Relaxed structures: Fm-3m Pt(111) on P21/c Co2Al9(101)

21 cells of Pt(111) on 2 of Co2Al9(101), with [14-5] along [010]; the film is strained by −1.5% and −2.5% in the plane and +2.9% along its normal. The learned potential PET-MAD placed the film on the substrate, for up to three pairs of terminations. DFT then relaxed up to 6 Å on each side of the interface, with the rest of the substrate held and the rest of the film rigid, and the same atoms of each slab alone.

The interface (Al90Co20Pt126), relaxed in r2SCAN+rVV10:
236
Lattice="-12.4311 0 0 -6.2156 -10.8744 0 0 0 38.4" pbc="T T F"
Al -9.249 -4.188 6.86
Al -3.034 -4.188 6.86
Al -13.796 -9.359 7.547
Al -7.58 -9.359 7.547
Co -8.516 -2.074 7.496
Co -2.301 -2.074 7.496
Al -12.68 -0.977 7.807
Al -6.464 -0.977 7.807
Al -14.465 -6.417 7.875
Al -8.249 -6.417 7.875
Al -16.242 -8.37 8.149
Al -10.027 -8.37 8.149
Al -13.115 -3.681 8.159
Al -6.899 -3.681 8.159
Al -9.709 -0.131 8.204
Al -3.493 -0.131 8.204
Al -10.994 -5.528 8.462
Al -4.778 -5.528 8.462
Al -10.499 -2.714 8.67
Al -4.284 -2.714 8.67
Co -17.978 -9.909 8.772
Co -11.763 -9.909 8.772
Al -12.407 -7.73 9.214
Al -6.192 -7.73 9.214
Co -13.124 -5.579 9.69
Co -6.909 -5.579 9.69
Al -8.152 -1.857 9.807
Al -1.937 -1.857 9.807
Al -9.038 -4.527 10.106
Al -2.822 -4.527 10.106
Al -13.723 -9.946 10.202
Al -7.507 -9.946 10.202
Al -11.715 -0.896 10.428
Al -5.5 -0.896 10.428
Al -14.834 -7.253 10.506
Al -8.618 -7.253 10.506
Al -16.888 -9.055 10.786
Al -10.672 -9.055 10.786
Al -12.176 -3.583 10.8
Al -5.961 -3.583 10.8
Al -11.225 -6.232 11.121
Al -5.009 -6.232 11.121
Co -10.038 -2.574 11.165
Co -3.823 -2.574 11.165
Al -9.329 -0.383 11.661
Al -3.114 -0.383 11.661
Co -14.816 -9.067 12.127
Co -8.6 -9.067 12.127
Al -13.617 -5.417 12.157
Al -7.401 -5.417 12.157
Al -12.661 -8.05 12.449
Al -6.445 -8.05 12.449
Al -8.01 -2.611 12.49
Al -1.795 -2.611 12.49
Al -10.029 -4.415 12.774
Al -3.813 -4.415 12.774
Al -13.137 -10.726 12.851
Al -6.921 -10.726 12.851
Al -15.808 -7.128 13.16
Al -9.531 -7.074 13.157
Al -11.12 -1.663 13.156
Al -4.848 -1.66 13.178
Al -16.743 -9.745 13.526
Al -10.452 -9.699 13.519
Co -11.706 -6.072 13.486
Co -5.508 -6.087 13.539
Al -12.401 -3.889 13.962
Al -6.222 -3.886 13.962
Co -6.901 -1.676 14.432
Co -13.145 -1.769 14.55
Al -14.334 -8.963 14.551
Al -8.142 -8.781 14.646
Al -13.826 -6.12 14.757
Al -7.611 -6.09 14.943
Al -9.052 -0.683 14.868
Al -11.681 -7.831 15.14
Al -2.575 -3.336 15.052
Al -2.749 -0.594 15.052
Al -5.5 -7.879 15.251
Al -10.444 -5.357 15.338
Al -8.586 -3.333 15.259
Al -4.409 -5.282 15.444
Al -12.111 -10.544 15.451
Al -6.094 -10.551 15.569
Al -4.951 -2.391 15.825
Al -11.099 -2.171 15.865
Co -16.268 -9.657 15.968
Co -10.036 -9.466 15.987
Al -15.362 -7.555 16.454
Co -14.911 -5.241 16.711
Al -13.058 -3.692 16.712
Al -7.2 -1.506 16.761
Co -8.668 -5.127 16.875
Al -9.648 -7.35 17.22
Al -8.03 -9.54 17.349
Al -12.929 -6.434 17.289
Al -11.792 -8.922 17.621
Al -7.021 -6.677 17.571
Al -14.347 -9.754 17.655
Al -3.89 -0.303 17.685
Al -5.207 -8.88 17.828
Al -0.655 -0.99 17.849
Al -10.845 -4.978 17.921
Al -10.299 -0.422 17.857
Al -6.7 -4.011 17.953
Al -3.512 -3.559 17.956
Al -9.189 -2.943 17.983
Co -5.332 -2.076 18.045
Al -4.441 -6.129 18.076
Co -11.503 -2.634 18.134
Pt -14.602 -7.356 18.821
Pt -13.529 -4.476 18.989
Pt -7.578 -1.07 19.044
Pt -10.074 -8.828 19.38
Pt -7.357 -8.31 19.392
Pt -9.096 -6.177 19.428
Pt -11.856 -6.734 19.482
Pt -2.14 -0.037 19.556
Pt -18.066 -10.393 19.749
Pt -12.827 -9.351 19.751
Pt -6.373 -5.679 19.799
Pt -15.434 -9.862 19.921
Pt -4.677 -7.746 19.974
Pt -4.877 -0.521 19.954
Pt -3.554 -5.156 20.059
Pt -8.216 -3.654 20.098
Pt -2.966 -2.539 20.058
Pt -10.067 -1.582 20.091
Pt -10.953 -4.139 20.156
Pt -5.612 -3.104 20.197
Pt -12.785 -2.073 20.169
Pt -8.86 -7.736 21.842
Pt -13.284 -6.172 21.86
Pt -11.513 -8.23 22.004
Pt -9.752 -10.253 22.087
Pt -7.112 -9.777 22.053
Pt -14.164 -8.72 22.143
Pt -12.439 -10.785 22.218
Pt -6.212 -7.254 22.192
Pt -10.629 -5.743 22.227
Pt -16.85 -9.293 22.275
Pt -15.892 -6.725 22.276
Pt -7.965 -5.232 22.263
Pt -2.602 -4.11 22.342
Pt -1.786 -1.453 22.347
Pt -8.835 -0.474 22.27
Pt -5.282 -4.684 22.355
Pt -12.437 -3.644 22.363
Pt -9.735 -3.115 22.402
Pt -7.089 -2.528 22.356
Pt -4.427 -1.981 22.38
Pt -11.538 -0.977 22.351
Pt -11.204 -9.771 24.534
Pt -8.555 -9.273 24.457
Pt -12.961 -7.732 24.468
Pt -10.308 -7.254 24.494
Pt -7.668 -6.748 24.535
Pt -16.54 -10.829 24.609
Pt -13.867 -10.293 24.567
Pt -5.9 -8.777 24.559
Pt -15.63 -8.256 24.584
Pt -4.988 -6.218 24.609
Pt -14.722 -5.687 24.555
Pt -12.09 -5.196 24.573
Pt -9.431 -4.684 24.618
Pt -6.775 -4.143 24.621
Pt -4.107 -3.596 24.637
Pt -13.874 -3.07 24.634
Pt -11.215 -2.567 24.649
Pt -8.547 -2.031 24.622
Pt -5.897 -1.488 24.617
Pt -3.231 -0.954 24.613
Pt -0.572 -0.447 24.599
Pt -8.239 -10.846 26.901
Pt -18.007 -10.328 26.901
Pt -15.343 -9.81 26.901
Pt -12.679 -9.293 26.901
Pt -10.015 -8.775 26.901
Pt -7.351 -8.257 26.901
Pt -4.688 -7.739 26.901
Pt -14.455 -7.221 26.901
Pt -11.791 -6.704 26.901
Pt -9.127 -6.186 26.901
Pt -6.463 -5.668 26.901
Pt -3.8 -5.15 26.901
Pt -13.567 -4.632 26.901
Pt -10.903 -4.114 26.901
Pt -8.239 -3.597 26.901
Pt -5.575 -3.079 26.901
Pt -2.912 -2.561 26.901
Pt -12.679 -2.043 26.901
Pt -10.015 -1.525 26.901
Pt -7.351 -1.007 26.901
Pt -4.688 -0.49 26.901
Pt -12.381 -10.849 29.222
Pt -9.717 -10.331 29.222
Pt -7.054 -9.813 29.222
Pt -16.821 -9.296 29.222
Pt -14.157 -8.778 29.222
Pt -11.493 -8.26 29.222
Pt -8.829 -7.742 29.222
Pt -6.166 -7.224 29.222
Pt -15.933 -6.707 29.222
Pt -13.269 -6.189 29.222
Pt -10.605 -5.671 29.222
Pt -7.941 -5.153 29.222
Pt -5.278 -4.635 29.222
Pt -2.614 -4.117 29.222
Pt -12.381 -3.599 29.222
Pt -9.717 -3.082 29.222
Pt -7.053 -2.564 29.222
Pt -4.39 -2.046 29.222
Pt -1.726 -1.528 29.222
Pt -11.493 -1.01 29.222
Pt -8.829 -0.492 29.222
Pt -16.524 -10.849 31.584
Pt -13.86 -10.331 31.584
Pt -11.196 -9.813 31.584
Pt -8.533 -9.296 31.584
Pt -5.869 -8.778 31.584
Pt -15.636 -8.26 31.584
Pt -12.972 -7.742 31.584
Pt -10.308 -7.224 31.584
Pt -7.645 -6.706 31.584
Pt -4.981 -6.189 31.584
Pt -14.748 -5.671 31.584
Pt -12.084 -5.153 31.584
Pt -9.42 -4.635 31.584
Pt -6.757 -4.117 31.584
Pt -4.093 -3.599 31.584
Pt -13.86 -3.082 31.584
Pt -11.196 -2.564 31.584
Pt -8.533 -2.046 31.584
Pt -5.869 -1.528 31.584
Pt -3.205 -1.01 31.584
Pt -0.541 -0.492 31.584

The strained slab of Fm-3m Pt(111) alone (Pt126), relaxed in r2SCAN+rVV10:
126
Lattice="-12.4311 0 0 -6.2156 -10.8744 0 0 0 25.6" pbc="T T F"
Pt -8.263 -10.858 6.996
Pt -18.03 -10.34 6.996
Pt -15.367 -9.822 6.996
Pt -12.703 -9.305 6.996
Pt -10.039 -8.787 6.996
Pt -7.375 -8.269 6.996
Pt -4.711 -7.751 6.996
Pt -14.479 -7.233 6.996
Pt -11.815 -6.715 6.996
Pt -9.151 -6.197 6.996
Pt -6.487 -5.68 6.996
Pt -3.823 -5.162 6.996
Pt -13.591 -4.644 6.996
Pt -10.927 -4.126 6.996
Pt -8.263 -3.608 6.996
Pt -5.599 -3.091 6.996
Pt -2.936 -2.573 6.996
Pt -12.703 -2.055 6.996
Pt -10.039 -1.537 6.996
Pt -7.375 -1.019 6.996
Pt -4.711 -0.501 6.996
Pt -12.407 -10.871 9.331
Pt -9.743 -10.354 9.331
Pt -7.079 -9.836 9.331
Pt -16.846 -9.318 9.331
Pt -14.183 -8.8 9.331
Pt -11.519 -8.282 9.331
Pt -8.855 -7.765 9.331
Pt -6.191 -7.247 9.331
Pt -15.959 -6.729 9.331
Pt -13.295 -6.211 9.331
Pt -10.631 -5.693 9.331
Pt -7.967 -5.175 9.331
Pt -5.303 -4.658 9.331
Pt -2.639 -4.14 9.331
Pt -12.407 -3.622 9.331
Pt -9.743 -3.104 9.331
Pt -7.079 -2.586 9.331
Pt -4.415 -2.068 9.331
Pt -1.752 -1.551 9.331
Pt -11.519 -1.033 9.331
Pt -8.855 -0.515 9.331
Pt -16.524 -10.863 11.648
Pt -13.86 -10.345 11.648
Pt -11.196 -9.828 11.648
Pt -8.532 -9.31 11.648
Pt -5.869 -8.792 11.648
Pt -15.636 -8.274 11.648
Pt -12.972 -7.756 11.648
Pt -10.308 -7.238 11.648
Pt -7.644 -6.721 11.648
Pt -4.981 -6.203 11.648
Pt -14.748 -5.685 11.648
Pt -12.084 -5.167 11.648
Pt -9.42 -4.649 11.648
Pt -6.756 -4.131 11.648
Pt -4.093 -3.614 11.648
Pt -13.86 -3.096 11.648
Pt -11.196 -2.578 11.648
Pt -8.532 -2.06 11.648
Pt -5.869 -1.542 11.648
Pt -3.205 -1.024 11.648
Pt -0.541 -0.506 11.648
Pt -8.22 -10.858 13.957
Pt -17.988 -10.341 13.957
Pt -15.324 -9.823 13.957
Pt -12.66 -9.305 13.957
Pt -9.996 -8.787 13.957
Pt -7.333 -8.269 13.957
Pt -4.669 -7.752 13.957
Pt -14.436 -7.234 13.957
Pt -11.772 -6.716 13.957
Pt -9.108 -6.198 13.957
Pt -6.445 -5.68 13.957
Pt -3.781 -5.162 13.957
Pt -13.548 -4.644 13.957
Pt -10.884 -4.127 13.957
Pt -8.22 -3.609 13.957
Pt -5.557 -3.091 13.957
Pt -2.893 -2.573 13.957
Pt -12.66 -2.055 13.957
Pt -9.996 -1.538 13.957
Pt -7.332 -1.02 13.957
Pt -4.669 -0.502 13.957
Pt -12.362 -10.861 16.277
Pt -9.698 -10.344 16.277
Pt -7.035 -9.826 16.277
Pt -16.802 -9.308 16.277
Pt -14.138 -8.79 16.277
Pt -11.474 -8.272 16.277
Pt -8.811 -7.755 16.277
Pt -6.147 -7.237 16.277
Pt -15.914 -6.719 16.277
Pt -13.25 -6.201 16.277
Pt -10.587 -5.683 16.277
Pt -7.923 -5.165 16.277
Pt -5.259 -4.647 16.277
Pt -2.595 -4.13 16.277
Pt -12.362 -3.612 16.277
Pt -9.698 -3.094 16.277
Pt -7.035 -2.576 16.277
Pt -4.371 -2.058 16.277
Pt -1.707 -1.54 16.277
Pt -11.474 -1.023 16.277
Pt -8.811 -0.505 16.277
Pt -16.505 -10.861 18.64
Pt -13.841 -10.344 18.64
Pt -11.178 -9.826 18.64
Pt -8.514 -9.308 18.64
Pt -5.85 -8.79 18.64
Pt -15.617 -8.272 18.64
Pt -12.953 -7.754 18.64
Pt -10.29 -7.237 18.64
Pt -7.626 -6.719 18.64
Pt -4.962 -6.201 18.64
Pt -14.729 -5.683 18.64
Pt -12.066 -5.165 18.64
Pt -9.402 -4.647 18.64
Pt -6.738 -4.13 18.64
Pt -4.074 -3.612 18.64
Pt -13.841 -3.094 18.64
Pt -11.178 -2.576 18.64
Pt -8.514 -2.058 18.64
Pt -5.85 -1.54 18.64
Pt -3.186 -1.023 18.64
Pt -0.522 -0.505 18.64

The interface (Al90Co20Pt126), relaxed in r2SCAN+rVV10:
236
Lattice="-12.4311 0 0 -6.2156 -10.8744 0 0 0 38.4" pbc="T T F"
Co -8.288 -1.691 7.089
Co -2.072 -1.691 7.089
Al -13.838 -10.061 7.157
Al -7.623 -10.061 7.157
Al -12.252 -1.224 7.358
Al -6.036 -1.224 7.358
Al -14.802 -6.154 7.564
Al -8.586 -6.154 7.564
Al -13.369 -3.697 7.654
Al -7.154 -3.697 7.654
Al -16.128 -8.427 7.765
Al -9.912 -8.427 7.765
Al -9.813 -0.213 8.048
Al -3.597 -0.213 8.048
Al -11.094 -5.42 8.079
Al -4.878 -5.42 8.079
Al -10.181 -2.88 8.055
Al -3.965 -2.88 8.055
Co -17.982 -9.917 8.378
Co -11.766 -9.917 8.378
Al -12.534 -7.746 8.467
Al -6.319 -7.746 8.467
Co -13.172 -5.593 9.185
Co -6.957 -5.593 9.185
Al -8.033 -1.818 9.395
Al -1.817 -1.818 9.395
Al -9.057 -4.554 9.803
Al -2.841 -4.554 9.803
Al -13.623 -9.883 9.865
Al -7.407 -9.883 9.865
Al -11.7 -0.916 10.045
Al -5.484 -0.916 10.045
Al -14.81 -7.278 10.091
Al -8.595 -7.278 10.091
Al -12.137 -3.589 10.246
Al -5.922 -3.589 10.246
Al -16.932 -9.006 10.36
Al -10.717 -9.006 10.36
Al -11.276 -6.296 10.658
Al -5.06 -6.296 10.658
Co -10.003 -2.561 10.708
Co -3.787 -2.561 10.708
Al -9.321 -0.366 11.221
Al -3.106 -0.366 11.221
Co -14.821 -9.061 11.715
Co -8.605 -9.061 11.715
Al -13.588 -5.405 11.724
Al -7.372 -5.405 11.724
Al -12.674 -8.055 12.087
Al -6.459 -8.055 12.087
Al -7.999 -2.625 12.06
Al -1.784 -2.625 12.06
Al -10.029 -4.415 12.346
Al -3.813 -4.415 12.346
Al -13.137 -10.726 12.424
Al -6.921 -10.726 12.424
Al -11.118 -1.656 12.707
Al -4.902 -1.656 12.707
Al -15.755 -7.088 12.791
Al -9.587 -7.112 12.763
Al -10.53 -9.757 13.071
Al -16.747 -9.683 13.092
Co -11.736 -6.07 13.144
Co -5.495 -6.074 13.15
Al -12.398 -3.836 13.496
Al -6.232 -3.897 13.591
Co -6.912 -1.734 13.944
Co -13.146 -1.666 14
Al -8.12 -8.966 14.127
Al -14.351 -8.965 14.178
Al -9.043 -0.684 14.298
Al -7.524 -6.079 14.475
Al -13.706 -5.986 14.509
Al -2.844 -0.689 14.536
Al -8.858 -3.438 14.597
Al -11.848 -7.975 14.789
Al -5.533 -7.875 14.833
Al -4.218 -5.163 14.927
Al -2.232 -3.266 14.94
Al -6.036 -10.562 15.054
Al -12.267 -10.683 15.18
Al -10.915 -5.164 15.238
Al -4.851 -2.406 15.38
Co -10.1 -9.612 15.458
Al -11.346 -2.364 15.466
Co -16.314 -9.524 15.699
Al -9.397 -7.38 15.672
Al -15.37 -7.335 15.867
Al -7.286 -2.197 16.201
Co -8.791 -5.168 16.28
Co -14.855 -5.108 16.455
Al -1.134 -1.294 16.809
Al -9.539 -0.859 16.842
Al -8.163 -9.523 16.991
Al -12.763 -3.988 17.216
Al -3.968 -0.532 17.268
Al -11.151 -8.872 17.408
Al -7.395 -6.869 17.386
Al -13.174 -6.699 17.373
Al -4.866 -7.955 17.524
Al -3.069 -3.067 17.534
Al -17.865 -10.445 17.616
Al -4.605 -5.221 17.644
Al -14.887 -9.28 17.664
Al -9.718 -3.486 17.735
Co -5.468 -2.52 17.698
Al -10.488 -6.155 17.752
Al -7.183 -4.278 17.812
Co -11.491 -1.946 17.77
Al -6.722 -0.331 17.855
Pt -6.643 -8.768 19.054
Pt -9.258 -8.144 19.05
Pt -2.158 -0.011 19.06
Pt -13.639 -2.562 19.217
Pt -14.601 -7.311 19.322
Pt -9.226 -1.028 19.254
Pt -11.023 -10.335 19.415
Pt -11.911 -7.724 19.439
Pt -12.698 -5.169 19.38
Pt -2.901 -4.72 19.386
Pt -16.435 -9.343 19.622
Pt -4.806 -6.727 19.635
Pt -13.685 -9.83 19.732
Pt -7.452 -6.142 19.726
Pt -5.609 -4.126 19.745
Pt -3.871 -2.035 19.651
Pt -11.955 -0.532 19.845
Pt -8.352 -3.558 19.861
Pt -11.017 -3.095 19.907
Pt -6.558 -1.593 19.895
Pt -10.087 -5.633 19.992
Pt -9.521 -9.8 21.723
Pt -13.959 -4.104 21.82
Pt -6.921 -10.29 21.922
Pt -7.773 -7.781 21.863
Pt -13.09 -6.712 21.876
Pt -15.713 -6.17 21.905
Pt -2.402 -1.492 21.87
Pt -16.654 -10.822 22.039
Pt -12.185 -9.285 21.973
Pt -14.884 -8.741 21.991
Pt -5.126 -8.255 21.994
Pt -10.422 -7.288 22.038
Pt -5.947 -5.68 22.047
Pt -4.141 -3.58 22.009
Pt -11.359 -4.647 22.144
Pt -9.55 -2.52 22.129
Pt -12.25 -2.034 22.098
Pt -5.043 -0.966 22.055
Pt -7.782 -0.472 22.059
Pt -8.617 -5.171 22.176
Pt -6.837 -3.084 22.167
Pt -15.171 -10.288 24.348
Pt -8.075 -9.278 24.254
Pt -10.715 -8.789 24.31
Pt -13.388 -8.236 24.322
Pt -16.055 -7.705 24.333
Pt -6.297 -7.218 24.335
Pt -14.273 -5.648 24.27
Pt -4.483 -5.134 24.339
Pt -2.71 -3.055 24.31
Pt -0.978 -0.972 24.336
Pt -3.599 -0.462 24.304
Pt -12.487 -10.82 24.365
Pt -17.85 -9.777 24.351
Pt -8.954 -6.731 24.369
Pt -11.632 -6.2 24.369
Pt -7.153 -4.635 24.41
Pt -9.848 -4.107 24.416
Pt -12.528 -3.583 24.366
Pt -5.358 -2.541 24.392
Pt -8.057 -2.012 24.385
Pt -10.742 -1.488 24.396
Pt -8.36 -10.827 26.669
Pt -11.024 -10.31 26.669
Pt -13.688 -9.792 26.669
Pt -16.352 -9.274 26.669
Pt -6.584 -8.756 26.669
Pt -9.248 -8.238 26.669
Pt -11.912 -7.72 26.669
Pt -14.576 -7.203 26.669
Pt -4.808 -6.685 26.669
Pt -7.472 -6.167 26.669
Pt -10.136 -5.649 26.669
Pt -12.8 -5.131 26.669
Pt -3.033 -4.613 26.669
Pt -5.696 -4.096 26.669
Pt -8.36 -3.578 26.669
Pt -11.024 -3.06 26.669
Pt -13.688 -2.542 26.669
Pt -3.921 -2.024 26.669
Pt -6.584 -1.506 26.669
Pt -9.248 -0.989 26.669
Pt -11.912 -0.471 26.669
Pt -16.649 -10.83 28.989
Pt -6.882 -10.312 28.989
Pt -9.546 -9.795 28.989
Pt -12.21 -9.277 28.989
Pt -14.873 -8.759 28.989
Pt -5.106 -8.241 28.989
Pt -7.77 -7.723 28.989
Pt -10.434 -7.205 28.989
Pt -13.098 -6.688 28.989
Pt -15.762 -6.17 28.989
Pt -5.994 -5.652 28.989
Pt -8.658 -5.134 28.989
Pt -11.322 -4.616 28.989
Pt -13.986 -4.098 28.989
Pt -4.218 -3.581 28.989
Pt -6.882 -3.063 28.989
Pt -9.546 -2.545 28.989
Pt -12.21 -2.027 28.989
Pt -2.442 -1.509 28.989
Pt -5.106 -0.992 28.989
Pt -7.77 -0.474 28.989
Pt -12.507 -10.83 31.352
Pt -15.17 -10.312 31.352
Pt -17.834 -9.795 31.352
Pt -8.067 -9.277 31.352
Pt -10.731 -8.759 31.352
Pt -13.394 -8.241 31.352
Pt -16.058 -7.723 31.352
Pt -6.291 -7.205 31.352
Pt -8.955 -6.688 31.352
Pt -11.619 -6.17 31.352
Pt -14.283 -5.652 31.352
Pt -4.515 -5.134 31.352
Pt -7.179 -4.616 31.352
Pt -9.843 -4.098 31.352
Pt -12.507 -3.581 31.352
Pt -2.739 -3.063 31.352
Pt -5.403 -2.545 31.352
Pt -8.067 -2.027 31.352
Pt -10.731 -1.509 31.352
Pt -0.963 -0.992 31.352
Pt -3.627 -0.474 31.352

The interface (Al90Co20Pt126), relaxed in r2SCAN+rVV10:
236
Lattice="-12.4311 0 0 -6.2156 -10.8744 0 0 0 38.4" pbc="T T F"
Al -13.8 -9.55 7.018
Al -7.584 -9.55 7.018
Al -12.496 -1.086 7.315
Al -6.281 -1.086 7.315
Al -14.651 -6.212 7.453
Al -8.436 -6.212 7.453
Al -16.179 -8.368 7.63
Al -9.964 -8.368 7.63
Al -13.165 -3.656 7.71
Al -6.95 -3.656 7.71
Al -9.7 -0.164 7.926
Al -3.484 -0.164 7.926
Al -10.98 -5.437 8.017
Al -4.764 -5.437 8.017
Al -10.427 -2.767 8.155
Al -4.211 -2.767 8.155
Co -17.975 -9.897 8.253
Co -11.76 -9.897 8.253
Al -12.457 -7.715 8.561
Al -6.241 -7.715 8.561
Co -13.122 -5.57 9.147
Co -6.906 -5.57 9.147
Al -8.11 -1.857 9.336
Al -1.894 -1.857 9.336
Al -13.719 -9.949 9.688
Al -7.503 -9.949 9.688
Al -9.019 -4.503 9.656
Al -2.804 -4.503 9.656
Al -11.719 -0.893 9.941
Al -5.504 -0.893 9.941
Al -14.819 -7.267 9.998
Al -8.603 -7.267 9.998
Al -16.909 -9.033 10.266
Al -10.693 -9.033 10.266
Al -12.158 -3.598 10.323
Al -5.942 -3.598 10.323
Al -11.249 -6.279 10.605
Al -5.034 -6.279 10.605
Co -10.033 -2.557 10.655
Co -3.817 -2.557 10.655
Al -9.331 -0.378 11.184
Al -3.115 -0.378 11.184
Co -14.816 -9.072 11.616
Co -8.6 -9.072 11.616
Al -13.614 -5.429 11.654
Al -7.398 -5.429 11.654
Al -12.669 -8.063 11.986
Al -6.454 -8.063 11.986
Al -8.012 -2.624 12.004
Al -1.796 -2.624 12.004
Al -13.137 -10.726 12.344
Al -6.921 -10.726 12.344
Al -10.029 -4.415 12.267
Al -3.813 -4.415 12.267
Al -11.118 -1.656 12.627
Al -4.902 -1.656 12.627
Al -15.768 -7.092 12.669
Al -9.553 -7.092 12.669
Al -16.719 -9.682 12.964
Al -10.563 -9.61 13.044
Co -11.705 -6.105 13.036
Co -5.511 -6.101 13.031
Al -12.398 -3.898 13.492
Al -6.189 -3.876 13.465
Al -8.161 -8.825 13.921
Co -13.136 -1.718 13.896
Co -6.921 -1.724 13.937
Al -14.32 -8.937 13.992
Al -13.784 -6.058 14.294
Al -9.044 -0.696 14.424
Al -2.904 -0.645 14.402
Al -7.486 -6.058 14.465
Al -2.515 -3.332 14.582
Al -5.48 -7.932 14.807
Al -18.116 -10.806 14.896
Al -12.067 -10.71 14.941
Al -8.494 -3.35 14.85
Al -4.516 -5.27 14.968
Al -10.561 -5.25 14.959
Al -11.951 -7.979 15.286
Al -11.062 -2.486 15.337
Co -16.23 -9.552 15.395
Al -4.99 -2.453 15.414
Co -10.011 -9.573 15.637
Al -9.152 -7.401 15.949
Al -15.065 -7.49 16.029
Al -7.612 -9.704 16.138
Co -15.021 -5.114 16.155
Al -1.1 -1.67 16.205
Co -8.592 -5.146 16.389
Al -12.87 -4.157 16.411
Al -7.263 -1.506 16.47
Al -14.273 -9.851 16.594
Al -10.08 -0.538 17.183
Al -6.969 -6.848 17.356
Al -17.136 -8.828 17.491
Al -6.58 -3.994 17.495
Al -3.155 -0.356 17.5
Al -11.974 -10.47 17.64
Al -4.317 -5.948 17.633
Al -10.765 -5.24 17.619
Al -3.265 -3.292 17.602
Al -9.22 -3.094 17.612
Co -11.629 -2.405 17.64
Co -13.08 -8.232 17.669
Co -5.26 -1.903 17.662
Co -8.47 -8.709 17.899
Al -10.755 -8.168 17.868
Al -13.866 -6.105 17.89
Al -0.263 -0.226 18.018
Pt -14.877 -9.744 19.013
Pt -8.82 -6.112 18.963
Pt -13.033 -4.175 18.962
Pt -6.071 -5.574 19.408
Pt -6.966 -0.999 19.439
Pt -16.685 -7.567 19.538
Pt -11.552 -6.521 19.549
Pt -9.608 -1.393 19.477
Pt -17.487 -10.101 19.64
Pt -3.163 -5.01 19.615
Pt -7.839 -3.551 19.645
Pt -6.949 -8.095 19.745
Pt -10.509 -3.917 19.711
Pt -2.481 -2.373 19.737
Pt -4.348 -0.422 19.669
Pt -7.961 -10.622 19.812
Pt -12.295 -9.249 19.833
Pt -5.127 -3.091 19.759
Pt -14.104 -7.282 19.937
Pt -12.29 -1.765 19.965
Pt -9.668 -8.566 20.051
Pt -8.406 -0.374 21.84
Pt -10.18 -5.543 21.93
Pt -16.371 -9.158 21.992
Pt -5.73 -7.075 21.993
Pt -12.852 -6.041 22.021
Pt -7.523 -5.029 21.963
Pt -14.602 -3.997 22.039
Pt -9.302 -2.946 22.031
Pt -6.648 -2.454 22.015
Pt -11.99 -10.763 22.087
Pt -6.616 -9.654 22.097
Pt -8.38 -7.544 22.13
Pt -15.526 -6.581 22.088
Pt -4.852 -4.536 22.05
Pt -11.972 -3.482 22.074
Pt -3.982 -1.942 22.086
Pt -11.033 -0.842 22.114
Pt -9.344 -10.199 22.188
Pt -13.756 -8.716 22.164
Pt -11.119 -8.096 22.2
Pt -1.326 -1.373 22.166
Pt -16.085 -10.718 24.368
Pt -13.457 -10.234 24.411
Pt -8.108 -9.148 24.437
Pt -5.439 -8.633 24.394
Pt -15.228 -8.134 24.416
Pt -9.887 -7.063 24.414
Pt -7.214 -6.551 24.391
Pt -4.564 -6.056 24.394
Pt -14.33 -5.533 24.399
Pt -11.664 -5.023 24.365
Pt -9.002 -4.503 24.361
Pt -6.344 -3.987 24.385
Pt -3.676 -3.478 24.411
Pt -13.434 -2.957 24.415
Pt -10.766 -2.435 24.416
Pt -8.117 -1.918 24.353
Pt -5.462 -1.418 24.401
Pt -2.796 -0.884 24.433
Pt -12.539 -0.348 24.44
Pt -10.801 -9.686 24.461
Pt -12.573 -7.602 24.453
Pt -7.811 -10.717 26.725
Pt -17.579 -10.199 26.725
Pt -14.915 -9.681 26.725
Pt -12.251 -9.163 26.725
Pt -9.587 -8.645 26.725
Pt -6.923 -8.128 26.725
Pt -16.691 -7.61 26.725
Pt -14.027 -7.092 26.725
Pt -11.363 -6.574 26.725
Pt -8.699 -6.056 26.725
Pt -6.035 -5.538 26.725
Pt -3.372 -5.021 26.725
Pt -13.139 -4.503 26.725
Pt -10.475 -3.985 26.725
Pt -7.811 -3.467 26.725
Pt -5.147 -2.949 26.725
Pt -2.484 -2.432 26.725
Pt -12.251 -1.914 26.725
Pt -9.587 -1.396 26.725
Pt -6.923 -0.878 26.725
Pt -4.26 -0.36 26.725
Pt -11.953 -10.72 29.046
Pt -9.289 -10.202 29.046
Pt -6.626 -9.684 29.046
Pt -16.393 -9.166 29.046
Pt -13.729 -8.648 29.046
Pt -11.065 -8.13 29.046
Pt -8.402 -7.613 29.046
Pt -5.738 -7.095 29.046
Pt -15.505 -6.577 29.046
Pt -12.841 -6.059 29.046
Pt -10.177 -5.541 29.046
Pt -7.514 -5.024 29.046
Pt -4.85 -4.506 29.046
Pt -14.617 -3.988 29.046
Pt -11.953 -3.47 29.046
Pt -9.289 -2.952 29.046
Pt -6.626 -2.434 29.046
Pt -3.962 -1.917 29.046
Pt -1.298 -1.399 29.046
Pt -11.065 -0.881 29.046
Pt -8.402 -0.363 29.046
Pt -16.096 -10.72 31.408
Pt -13.432 -10.202 31.408
Pt -10.768 -9.684 31.408
Pt -8.105 -9.166 31.408
Pt -5.441 -8.648 31.408
Pt -15.208 -8.13 31.408
Pt -12.544 -7.613 31.408
Pt -9.88 -7.095 31.408
Pt -7.217 -6.577 31.408
Pt -4.553 -6.059 31.408
Pt -14.32 -5.541 31.408
Pt -11.656 -5.024 31.408
Pt -8.992 -4.506 31.408
Pt -6.329 -3.988 31.408
Pt -3.665 -3.47 31.408
Pt -13.432 -2.952 31.408
Pt -10.768 -2.434 31.408
Pt -8.105 -1.917 31.408
Pt -5.441 -1.399 31.408
Pt -2.777 -0.881 31.408
Pt -12.544 -0.363 31.408
